Relaxed structures: P4/nmm ZrSiS(001) on P63/mmc Hf(10-10)

4 cells of ZrSiS(001) on 3 of Hf(10-10), with [110] along [0001]; the film is strained by +0.2% and −4.7% in the plane and +2.5% along its normal. The learned potential PET-MAD placed the film on the substrate, for up to three pairs of terminations. DFT then relaxed up to 6 Å on each side of the interface, with the rest of the substrate held and the rest of the film rigid, and the same atoms of each slab alone.

The interface (30 Hf, 16 S, 16 Si and 16 Zr atoms), relaxed in r2SCAN+rVV10:
78
Lattice="0 5.022 0 -9.5482 0 0 0 0 43.2" pbc="T T F"
Hf -6.383 3.772 7.509
Hf -3.2 3.772 7.509
Hf -0.017 3.772 7.509
Hf -7.972 1.257 8.4
Hf -4.789 1.257 8.4
Hf -1.607 1.257 8.4
Hf -7.966 3.771 10.179
Hf -4.784 3.771 10.179
Hf -1.601 3.771 10.179
Hf -6.374 1.257 11.124
Hf -3.191 1.257 11.124
Hf -0.008 1.257 11.124
Hf -6.365 3.767 12.95
Hf -3.183 3.767 12.95
Hf 0 3.767 12.95
Hf -7.957 1.256 13.869
Hf -4.774 1.256 13.869
Hf -1.591 1.256 13.869
Hf -4.77 3.763 15.722
Hf -7.974 3.766 15.787
Hf -1.566 3.758 15.785
Hf -3.192 1.234 16.52
Hf -6.348 1.266 16.521
Hf -9.545 1.25 16.686
Hf -6.386 3.749 18.531
Hf -3.148 3.764 18.526
Hf -9.54 3.756 18.881
Hf -4.767 1.243 19.072
Hf -1.769 1.234 19.145
Hf -7.767 1.255 19.143
S -6.017 2.543 20.942
S -3.507 4.964 20.94
S -1.117 2.526 21.142
S -8.405 4.982 21.143
Zr -5.959 0.001 22.07
Zr -3.563 2.483 22.07
Zr -8.34 2.497 22.178
Zr -1.182 5.01 22.177
Si -9.535 1.242 24.323
Si -7.139 1.233 24.301
Si -4.761 1.241 24.268
Si -2.382 1.25 24.3
Si -2.383 3.747 24.296
Si -9.535 3.753 24.32
Si -7.138 3.758 24.296
Si -4.761 3.752 24.265
Zr -5.954 2.497 26.503
Zr -1.18 2.497 26.503
Zr -8.341 5.008 26.503
Zr -3.567 5.008 26.503
S -8.341 2.498 27.438
S -3.567 2.498 27.438
S -5.954 5.009 27.438
S -1.18 5.009 27.438
S -5.951 2.496 29.482
S -1.177 2.496 29.482
S -8.338 5.007 29.482
S -3.564 5.007 29.482
Zr -8.338 2.494 30.419
Zr -3.564 2.494 30.419
Zr -5.951 5.005 30.419
Zr -1.177 5.005 30.419
Si -9.532 1.24 32.596
Si -7.144 1.239 32.597
Si -4.758 1.24 32.596
Si -2.37 1.239 32.597
Si -9.531 3.75 32.597
Si -7.145 3.752 32.596
Si -4.757 3.75 32.597
Si -2.371 3.752 32.596
Zr -5.952 2.496 34.776
Zr -1.178 2.496 34.776
Zr -8.339 5.007 34.776
Zr -3.565 5.007 34.776
S -8.341 2.496 35.782
S -3.567 2.496 35.782
S -5.954 5.007 35.782
S -1.18 5.007 35.782

The strained slab of P4/nmm ZrSiS(001) alone (16 S, 16 Si and 16 Zr atoms), relaxed in r2SCAN+rVV10:
48
Lattice="0 5.022 0 -9.5482 0 0 0 0 28" pbc="T T F"
S -5.941 2.488 6.619
S -1.167 2.488 6.619
S -8.328 4.999 6.619
S -3.554 4.999 6.619
Zr -8.328 2.488 7.651
Zr -3.554 2.488 7.651
Zr -5.941 4.999 7.651
Zr -1.167 4.999 7.651
Si -9.522 1.232 9.835
Si -7.135 1.232 9.835
Si -4.748 1.232 9.835
Si -2.361 1.232 9.835
Si -9.522 3.743 9.835
Si -7.134 3.743 9.835
Si -4.748 3.743 9.835
Si -2.361 3.743 9.835
Zr -5.941 2.487 12.042
Zr -1.167 2.487 12.042
Zr -8.328 4.998 12.042
Zr -3.554 4.998 12.042
S -8.329 2.488 12.976
S -3.555 2.488 12.976
S -5.942 4.999 12.976
S -1.167 4.999 12.976
S -5.938 2.486 15.021
S -1.164 2.486 15.021
S -8.325 4.997 15.021
S -3.551 4.997 15.021
Zr -8.325 2.485 15.957
Zr -3.551 2.485 15.957
Zr -5.938 4.996 15.957
Zr -1.164 4.996 15.957
Si -9.519 1.231 18.135
Si -7.131 1.23 18.136
Si -4.745 1.231 18.135
Si -2.357 1.23 18.136
Si -9.518 3.741 18.136
Si -7.132 3.742 18.135
Si -4.744 3.741 18.136
Si -2.358 3.742 18.135
Zr -5.94 2.486 20.314
Zr -1.165 2.486 20.314
Zr -8.327 4.997 20.314
Zr -3.553 4.997 20.314
S -8.328 2.486 21.321
S -3.554 2.486 21.321
S -5.941 4.997 21.321
S -1.167 4.997 21.321
